Relaxed point defects in Al12Pd7 (Cm)

Each is one defect in a periodic cell, named by the atoms that it adds and removes. Nearby atoms may have rearranged, and its site needn't be the most stable one. Unless it was free, the lattice is the bulk crystal's, which may come from another functional.

One interstitial He atom (Al12HePd7), relaxed in r2SCAN with the lattice free:
20
Lattice="-10.3073 -0.0414 0.023 15.4439 -4.1455 -0.0341 -0.029 -0.0007 7.304" pbc="T T T"
Al 10.31 -4.12 0.013
Al 5.088 -4.134 0.131
Al 1.821 -2.158 1.181
Pd -0.766 -2.058 1.279
Pd 4.331 -2.012 1.272
Al 6.98 -1.988 1.263
Al 8.434 -4.074 2.419
Pd 11.119 -4.138 2.48
Al 13.72 -4.118 2.451
Al 5.227 -2.126 3.649
Al -0.161 -2.054 3.701
He 2.478 -2.011 3.668
Al 12.109 -4.159 4.914
Pd 9.461 -4.137 4.886
Pd 14.656 -4.107 4.878
Al 6.958 -4.093 5.006
Al 3.323 -2.065 6.138
Pd 0.79 -2.036 6.128
Pd 5.939 -2.06 6.154
Al -1.83 -2.044 6.17
